Relaxed point defects in Sb4Se3S3 (Pmc21)

Each is one defect in a periodic cell, named by the atoms that it adds and removes. Nearby atoms may have rearranged, and its site needn't be the most stable one. Unless it was free, the lattice is the bulk crystal's, which may come from another functional.

One interstitial C atom (CS18Sb24Se18, charge +4), relaxed in HSE06:
61
Lattice="0 11.4071 0 0 0 11.6107 11.7391 0 0" pbc="T T T"
Sb 0.087 0.991 0.015
Sb 7.948 1.02 0.035
Sb 3.968 0.953 0.063
Se 0.114 7.059 0.153
Se 3.967 7.029 0.266
Se 7.921 7.035 0.253
S 2.049 2.229 1.037
S 9.888 2.27 1.028
S 6.038 2.265 1.112
Sb 2.055 9.005 1.277
Sb 5.953 8.951 1.325
Sb 9.848 9.02 1.321
Se 0.06 10.813 2.125
Se 4.003 10.766 2.146
Se 7.914 10.768 2.112
S 1.459 5.241 2.935
S 10.26 5.479 3.049
S 5.695 5.055 3.106
C 0.09 6.112 3.296
Sb 7.41 3.323 3.493
Sb 11.725 2.849 3.812
Sb 3.865 3.285 3.858
S 0.193 7.682 3.987
S 3.978 7.823 4.029
S 7.692 7.712 4.091
Se 5.767 1.61 4.667
Se 9.704 1.253 4.846
Se 1.906 1.342 4.872
Sb 5.797 6.551 5.224
Sb 9.46 6.473 5.281
Sb 2.164 6.977 5.452
Sb 4.002 10.291 5.738
Sb 11.392 10.706 5.716
Sb 7.644 10.299 5.757
Se 7.89 4.379 5.905
Se 11.661 4.144 6.061
Se 3.779 4.311 6.185
S 2.088 9.13 6.75
S 9.612 9.242 6.763
S 5.816 9.037 6.911
Sb 5.659 2.405 7.317
Sb 9.672 2.404 7.253
Sb 1.757 2.49 7.262
Se 3.867 0.563 7.814
Se 7.656 0.583 7.792
Se 11.628 0.562 7.952
S 2.025 6.369 8.761
S 5.929 6.376 8.827
S 9.855 6.389 8.762
Sb 0.032 8.064 9.432
Sb 4.008 8.076 9.532
Sb 7.861 8.106 9.539
S 0.047 3.492 9.696
S 4.029 3.49 9.723
S 7.878 3.537 9.719
Se 5.943 9.959 10.585
Se 9.866 9.983 10.567
Se 2.064 10.075 10.569
Sb 2.002 4.812 10.689
Sb 9.83 4.812 10.705
Sb 5.928 4.815 10.762

One interstitial C atom (CS18Sb24Se18, charge +3, atomic moments summing to 0.5 μB), loosely relaxed in HSE06:
61
Lattice="0 11.4071 0 0 0 11.6107 11.7391 0 0" pbc="T T T"
Sb 0.069 0.962 0.004
Sb 7.926 1.001 0.028
Sb 3.968 0.948 0.068
Se 0.09 7.071 0.174
Se 3.952 7.009 0.279
Se 7.904 7.035 0.261
S 2.025 2.208 1.049
S 9.873 2.242 1.014
S 6.016 2.248 1.108
Sb 2.032 8.996 1.276
Sb 5.945 8.954 1.341
Sb 9.842 8.983 1.324
Se 0.049 10.789 2.114
Se 7.901 10.759 2.112
Se 3.997 10.768 2.152
S 1.47 5.116 2.876
S 10.263 5.487 3.045
S 5.722 5.069 3.109
C 0.125 6.119 3.215
Sb 7.433 3.34 3.534
Sb 0.064 3.023 3.715
Sb 3.809 3.332 3.871
S 0.287 7.681 3.934
S 3.952 7.814 4.023
S 7.729 7.722 4.09
Se 5.784 1.608 4.661
Se 1.923 1.418 4.826
Se 9.678 1.232 4.858
Sb 5.81 6.587 5.191
Sb 9.505 6.442 5.273
Sb 2.145 6.984 5.498
Sb 4.006 10.285 5.738
Sb 11.362 10.732 5.676
Sb 7.658 10.349 5.773
Se 7.89 4.387 5.925
Se 11.661 4.171 6.052
Se 3.814 4.335 6.198
S 2.109 9.133 6.783
S 9.628 9.267 6.76
S 5.815 9.049 6.912
Sb 9.703 2.386 7.223
Sb 1.79 2.527 7.222
Sb 5.694 2.363 7.285
Se 3.863 0.57 7.807
Se 7.662 0.564 7.851
Se 11.668 0.578 7.915
S 2.004 6.349 8.803
S 5.917 6.358 8.844
S 9.844 6.37 8.786
Sb 0.02 8.055 9.437
Sb 3.981 8.051 9.542
Sb 7.845 8.094 9.541
S 0.035 3.5 9.718
S 7.863 3.538 9.74
S 3.992 3.497 9.757
Se 5.929 9.951 10.593
Se 9.844 9.976 10.576
Se 2.052 10.062 10.557
Sb 9.821 4.794 10.735
Sb 1.991 4.797 10.75
Sb 5.91 4.804 10.789

One interstitial C atom (CS18Sb24Se18, charge +2), loosely relaxed in HSE06:
61
Lattice="0 11.4071 0 0 0 11.6107 11.7391 0 0" pbc="T T T"
Se 3.862 7.073 0.241
Se 11.698 7.095 0.312
Se 7.803 7.157 0.266
S 9.804 2.174 0.827
S 1.975 2.214 0.938
S 5.861 2.223 1.025
Sb 1.93 8.961 1.389
Sb 9.791 9.016 1.354
Sb 5.916 9.086 1.418
Se 3.905 10.826 1.983
Se 0.002 10.855 2.048
Se 7.821 10.874 2.093
S 1.995 5.05 3.009
S 5.926 5.054 3.034
S 9.853 5.068 3.081
Sb 0.084 3.331 3.67
Sb 3.981 3.323 3.688
Sb 7.873 3.364 3.699
S 3.967 7.867 3.945
S 0.06 7.889 3.962
S 7.888 7.875 3.978
Se 2.006 1.422 4.714
Se 5.903 1.442 4.737
Se 9.817 1.401 4.734
Sb 2.014 6.591 4.966
Sb 5.918 6.59 4.99
Sb 9.849 6.613 5.023
Sb 0.006 10.399 5.777
Sb 3.922 10.405 5.794
Sb 7.848 10.376 5.777
Se 0.04 4.323 6.022
Se 3.953 4.348 6.036
Se 7.863 4.358 6.046
S 1.954 9.179 6.848
S 5.865 9.166 6.848
S 9.793 9.188 6.841
Sb 1.98 2.446 7.066
Sb 5.885 2.388 7.116
Sb 9.8 2.382 7.089
Se 0.034 0.617 7.863
Se 3.934 0.61 7.864
Se 7.844 0.592 7.867
S 10.115 5.96 8.749
S 1.96 6.41 8.868
S 5.83 6.374 8.904
Sb 3.908 7.993 9.403
S 0.083 3.659 9.646
Sb 0.096 8.193 9.608
Sb 7.658 8.19 9.559
S 7.601 3.567 9.82
S 3.859 3.655 9.843
C 10.546 4.744 9.794
Se 5.872 9.941 10.542
Se 1.921 9.964 10.566
Se 9.785 10.06 10.592
Sb 5.759 4.816 10.928
Sb 2.059 5.043 10.95
Sb 0.121 0.825 11.455
Sb 7.755 0.92 11.499
Sb 3.927 1.115 11.522
Sb 9.175 4.477 11.483

One interstitial C atom (CS18Sb24Se18, charge +1, atomic moments summing to 0.5 μB), loosely relaxed in HSE06:
61
Lattice="0 11.4071 0 0 0 11.6107 11.7391 0 0" pbc="T T T"
Se 3.903 7.073 0.225
Se 7.814 7.059 0.209
Se 11.721 7.081 0.214
S 1.975 2.243 1.012
S 5.88 2.242 1.013
S 9.803 2.239 0.996
Sb 9.788 9.005 1.247
Sb 1.961 9.015 1.281
Sb 5.875 9.024 1.276
Se 11.731 10.815 2.044
Se 3.913 10.815 2.059
Se 7.82 10.82 2.066
S 1.588 5.405 3.008
S 5.973 5.005 3.14
S 9.755 5.006 3.104
Sb 7.896 3.351 3.654
Sb 11.728 3.408 3.71
Sb 4.136 3.271 3.76
S 4.234 7.849 3.933
S 7.917 7.802 3.927
S 11.607 7.759 3.856
C 1.213 6.722 4.017
Se 1.98 1.32 4.785
Se 5.828 1.431 4.751
Se 9.821 1.395 4.769
Sb 9.747 6.567 5.118
Sb 6.056 6.683 5.11
Sb 2.615 7.008 5.603
Sb 11.639 10.625 5.603
Sb 7.833 10.382 5.728
Sb 3.976 10.576 5.679
Se 3.936 4.234 6.105
Se 7.846 4.207 6.091
Se 0.02 4.296 6.109
S 1.938 9.218 6.581
S 9.756 9.165 6.695
S 5.904 9.168 6.766
Sb 1.944 2.368 7.139
Sb 9.792 2.421 7.145
Sb 5.872 2.391 7.193
Se 0.003 0.506 7.843
Se 7.82 0.567 7.82
Se 3.918 0.53 7.886
S 1.916 6.359 8.846
S 5.834 6.36 8.802
S 9.768 6.363 8.786
Sb 3.88 8.065 9.477
Sb 7.774 8.084 9.466
Sb 11.679 8.072 9.462
S 11.713 3.534 9.75
S 7.785 3.556 9.729
S 3.873 3.544 9.755
Se 1.944 10.004 10.536
Se 5.859 10.004 10.511
Se 9.749 10.017 10.498
Sb 1.918 4.795 10.798
Sb 5.842 4.827 10.769
Sb 9.747 4.822 10.75
Sb 0.017 1.031 11.562
Sb 3.918 1.033 11.571
Sb 7.835 0.993 11.581

One interstitial C atom (CS18Sb24Se18), loosely relaxed in HSE06:
61
Lattice="0 11.4071 0 0 0 11.6107 11.7391 0 0" pbc="T T T"
Se 3.925 7.069 0.233
Se 7.825 7.052 0.214
Se 11.728 7.111 0.199
S 5.886 2.227 0.998
S 9.818 2.236 0.979
S 1.991 2.251 1.016
Sb 9.795 9.021 1.243
Sb 1.963 8.944 1.298
Sb 5.888 9.037 1.294
Se 0.012 10.804 2.046
Se 3.923 10.803 2.08
Se 7.833 10.836 2.073
S 1.482 5.529 2.903
S 9.718 5.051 3.132
S 6.042 4.956 3.17
Sb 0.026 3.602 3.643
Sb 7.935 3.36 3.671
Sb 4.218 3.244 3.785
C 1.179 6.943 3.85
S 11.49 7.872 3.811
S 4.277 7.786 3.903
S 7.885 7.843 3.903
Se 1.992 1.237 4.794
Se 9.81 1.239 4.834
Se 5.842 1.386 4.76
Sb 6.071 6.77 5.183
Sb 9.712 6.759 5.172
Sb 2.494 6.976 5.472
Sb 11.619 10.684 5.563
Sb 3.912 10.538 5.679
Sb 7.805 10.394 5.767
Se 7.872 4.111 6.139
Se 3.952 4.201 6.127
Se 0.034 4.263 6.108
S 2.001 9.151 6.609
S 9.735 9.158 6.689
S 5.915 9.074 6.791
Sb 1.919 2.335 7.119
Sb 9.759 2.347 7.162
Sb 5.838 2.386 7.196
Se 0.033 0.444 7.858
Se 3.92 0.476 7.884
Se 7.784 0.517 7.88
S 5.858 6.34 8.819
S 1.931 6.39 8.841
S 9.762 6.371 8.801
Sb 7.754 8.033 9.446
Sb 3.849 8.092 9.483
Sb 11.67 8.14 9.455
S 7.808 3.539 9.748
S 3.889 3.558 9.742
S 11.73 3.558 9.732
Se 1.959 9.983 10.539
Se 5.861 10.018 10.532
Se 9.769 10.042 10.486
Sb 1.936 4.819 10.782
Sb 5.851 4.809 10.784
Sb 9.761 4.812 10.759
Sb 0.033 1.029 11.58
Sb 3.922 0.997 11.591
Sb 7.848 0.984 11.568
